Relaxed point defects in Ge3TeSe2 (C2/m)

Each is one defect in a periodic cell, named by the atoms that it adds and removes. Nearby atoms may have rearranged, and its site needn't be the most stable one. Unless it was free, the lattice is the bulk crystal's, which may come from another functional.

Ge in place of one Te atom (Ge25Se16Te7, charge -1, atomic moments summing to 0.6 μB), relaxed in r2SCAN+rVV10:
48
Lattice="-5.6322 5.7632 8.0541 -5.6322 -5.7632 8.0541 7.6609 5.7632 7.9043" pbc="T T T"
Ge 0.01 0 2.469
Te -2.322 0.003 5.509
Se 1.036 1.911 5.708
Se -2.322 3.828 5.748
Se 4.337 3.841 5.718
Ge -1.178 1.965 7.023
Ge 2.118 3.808 7.028
Ge -4.517 -3.81 7.107
Ge -4.591 0.001 7.092
Ge -4.519 3.81 7.108
Ge -3.423 -1.97 8.944
Ge -0.007 0.002 8.88
Ge -3.42 1.968 8.938
Ge 3.236 1.985 8.872
Ge -0.13 3.802 8.896
Ge 3.313 5.76 8.871
Ge -3.564 5.758 9.034
Se 1.015 1.944 10.187
Se -2.327 3.838 10.239
Se 4.331 3.845 10.171
Se -5.608 -1.925 10.277
Se -5.601 1.926 10.275
Te -2.263 0.003 10.445
Te 1.025 5.765 10.398
Te -4.669 -0.001 13.596
Te -1.263 5.762 13.59
Se 2.037 3.827 13.717
Se 2.038 7.699 13.713
Se -7.948 1.937 13.806
Se -1.291 1.926 13.772
Se -4.601 3.848 13.774
Ge -0.258 0.003 15.085
Ge -3.514 1.959 15.083
Ge -0.11 3.72 15.13
Ge -6.808 3.799 15.084
Ge -3.512 5.768 15.086
Ge -0.11 7.814 15.127
Ge -7.033 -0.002 15.187
Ge -5.762 1.965 16.944
Ge -2.391 3.776 16.933
Ge 1.003 5.764 16.868
Ge 1.012 1.826 17.009
Ge 1.014 9.693 17.009
Se -1.294 1.914 18.226
Se -4.62 3.82 18.24
Se -7.953 1.922 18.288
Te -1.268 5.766 18.435
Te -3.629 5.763 21.555
